Relaxed surfaces of Li2O (Pn-3m)

Miller indices refer to the conventional cell with roughly a = 4.1 Å. A slab's termination, or an adsorbate's site, needn't be the most stable one. Unless it was free, the lattice is the bulk crystal's, which may come from another functional.

A (221) slab (64 Li and 32 O atoms), relaxed in r2SCAN with the first 32 atoms held:
96
Lattice="9.2523 0 0 -3.7009 11.1028 0 0 0 25.0941" pbc="T T F"
O 5.551 4.935 10.823
O 3.701 10.486 10.823
Li 3.238 1.079 11.168
Li 2.313 3.855 11.168
Li 1.388 6.631 11.168
Li 0.463 9.407 11.168
O -0.925 2.776 11.513
O -2.776 8.327 11.513
Li 0.463 1.696 11.857
Li -0.463 4.472 11.857
Li -1.388 7.248 11.857
Li -2.313 10.023 11.857
O 1.85 0.617 12.202
O 0 6.168 12.202
Li 6.939 2.313 12.547
Li 6.014 5.089 12.547
Li 5.089 7.864 12.547
Li 4.164 10.64 12.547
O 2.776 4.009 12.892
O 0.925 9.561 12.892
Li 5.089 0.154 13.237
Li 4.164 2.93 13.237
Li 3.238 5.706 13.237
Li 2.313 8.481 13.237
O 5.551 1.85 13.581
O 3.701 7.402 13.581
Li 2.313 0.771 13.926
Li 1.388 3.547 13.926
Li 0.463 6.322 13.926
Li -0.463 9.098 13.926
O 6.477 5.243 14.271
O 4.626 10.794 14.271
Li -1.385 5.758 7.838
Li 7.645 3.174 7.895
Li 0.427 1.001 8.182
O 5.904 3.626 8.343
Li 5.358 8.124 8.329
Li 5.504 5.403 8.447
Li 6.029 1.818 8.545
O 6.744 6.926 8.519
O 7.921 1.437 8.637
O -0.475 4.465 8.75
Li 3.344 1.932 8.873
Li 1.406 4.026 8.854
O -3.061 10.108 8.993
Li 4.428 10.75 9.042
Li -1.824 8.601 9.066
Li 2.436 7.065 9.153
O 1.612 2.115 9.374
Li 0.278 5.895 9.634
Li -0.21 2.791 9.654
O 4.174 7.592 9.677
Li 7.065 4.404 9.763
Li 1.386 0.371 9.971
O 4.682 1.336 9.981
Li 5.107 3.319 10.027
O 2.122 5.336 9.965
O 1.181 8.205 10.02
Li 5.912 6.862 10.251
Li 1.998 10.982 10.269
Li 3.888 5.799 10.413
Li 2.927 8.764 10.407
Li 5.205 9.14 10.365
Li 7.58 1.307 10.451
Li -0.061 1.206 14.243
Li -1.886 6.753 14.185
Li 7.916 4.002 14.778
Li 6.061 9.535 14.777
Li 6.765 0.936 14.864
O 0.129 2.774 14.902
Li 4.935 6.478 14.854
O -1.724 8.319 14.898
Li 5.661 3.6 14.952
Li 3.813 9.146 14.965
O 1.481 5.535 15.292
O -0.383 11.086 15.283
Li 2.865 4.297 15.53
Li 1.005 9.85 15.536
Li 4.097 1.589 15.862
Li 2.257 7.136 15.866
O 4.362 3.43 16.233
Li 0.227 4.47 16.213
O 2.504 8.988 16.231
Li -1.631 10.006 16.206
Li 6.597 5.452 16.253
Li 4.741 10.998 16.268
Li 6.464 7.923 16.442
Li 8.317 2.384 16.454
O 7.578 4.02 16.608
O 5.72 9.562 16.602
O 6.97 1.057 16.664
O 5.11 6.607 16.659
Li 6.219 2.766 17.091
Li 4.371 8.309 17.098
Li 4.516 4.996 17.202
Li 2.661 10.552 17.206

A (210) slab (48 Li and 24 O atoms), relaxed in r2SCAN with the first 26 atoms held:
72
Lattice="8.2756 0 0 0 9.2523 0 0 0 25.1628" pbc="T T F"
O 2.069 0.925 10.731
O 6.207 0.925 10.731
Li 3.103 2.313 11.194
Li 7.241 2.313 11.194
Li 1.034 6.939 11.194
Li 5.172 6.939 11.194
O 0 3.701 11.656
O 4.138 3.701 11.656
Li 1.034 0.463 12.119
Li 5.172 0.463 12.119
Li 3.103 5.089 12.119
Li 7.241 5.089 12.119
O 2.069 6.477 12.581
O 6.207 6.477 12.581
Li 1.034 3.238 13.044
Li 5.172 3.238 13.044
Li 3.103 7.864 13.044
Li 7.241 7.864 13.044
O 0 0 13.507
O 4.138 0 13.507
Li 3.103 1.388 13.969
Li 7.241 1.388 13.969
Li 1.034 6.014 13.969
Li 5.172 6.014 13.969
O 2.069 2.776 14.432
O 6.207 2.776 14.432
Li 1.306 0.735 7.317
Li 5.53 3.68 7.942
Li 3.74 7.759 8.011
Li 0.156 3.874 8.1
O 1.111 2.266 8.223
O 2.237 8.686 8.248
Li 2.519 3.586 8.286
Li 1.136 6.92 8.572
O 4.183 2.717 8.684
Li 2.727 1.405 8.825
O 1.7 5.163 8.889
O 6.775 4.473 8.955
Li 6.548 6.304 9.161
Li 5.332 1.493 9.307
Li 3.321 5.719 9.494
O 4.58 7.205 9.541
Li 0.904 9.112 9.535
O 8.122 7.467 9.845
Li 0.139 4.862 10.008
Li 3.16 8.64 9.992
Li 0.997 2.456 10.07
Li 5.132 3.752 10.121
Li 6.741 8.578 10.158
Li 2.604 4.376 15.005
Li 0.995 9.201 15.042
Li 5.135 1.245 15.093
Li 7.298 4.313 15.171
Li 4.276 8.091 15.155
O 3.984 5.486 15.318
Li 5.042 3.841 15.628
O 0.442 5.748 15.621
Li 7.459 7.234 15.669
Li 1.194 2.208 15.856
Li 2.41 6.65 16.002
O 2.638 8.48 16.208
Li 6.865 2.296 16.338
O 5.838 7.79 16.273
O 0.045 0.984 16.479
Li 5.273 6.033 16.59
Li 6.656 0.115 16.877
O 5.249 1.435 16.939
O 6.375 4.268 16.915
Li 4.294 9.079 17.063
Li 1.392 0.021 17.221
Li 7.877 5.194 17.152
Li 5.443 2.966 17.846

A (221) slab (32 Li and 16 O atoms), relaxed in r2SCAN with the first 18 atoms held:
48
Lattice="5.8517 0 0 2.9258 8.7775 0 0 0 24.7493" pbc="T T F"
Li 4.389 5.852 10.478
Li 7.315 5.852 10.478
O 2.926 6.827 10.823
Li 2.926 3.413 11.168
Li 5.852 3.413 11.168
O 2.926 0 11.513
Li 1.463 0.975 11.857
Li 4.389 0.975 11.857
O 5.852 1.951 12.202
Li 2.926 7.315 12.547
Li 5.852 7.315 12.547
O 2.926 3.901 12.892
Li 4.389 4.876 13.237
Li 7.315 4.876 13.237
O 5.852 5.852 13.581
Li 2.926 2.438 13.926
Li 5.852 2.438 13.926
O 2.926 7.802 14.271
Li 5.852 0.585 7.462
Li 4.628 7.679 7.489
Li 7.075 7.679 7.489
Li 2.926 1.885 7.651
O 2.926 7.528 7.681
O 2.926 0.098 8.181
Li 2.926 4.693 8.596
Li 5.852 3.557 8.743
O 5.852 1.736 8.766
O 2.926 3.002 9.241
Li 1.648 1.624 9.414
Li 4.204 1.624 9.414
Li 2.926 7.989 9.468
O 5.852 4.94 9.93
Li 5.852 8.149 9.879
O 2.926 1.071 15.095
Li 4.433 8.488 15.132
Li 7.27 8.488 15.132
Li 2.926 6.342 15.201
Li 5.852 5.889 15.367
O 5.852 3.279 15.661
Li 1.565 4.001 16.337
Li 4.287 4.001 16.337
Li 5.852 1.525 16.408
O 5.852 7.252 16.527
O 2.926 5.252 16.575
Li 2.926 0.279 16.759
O 2.926 8.485 16.826
Li 4.14 6.985 17.17
Li 7.564 6.985 17.17
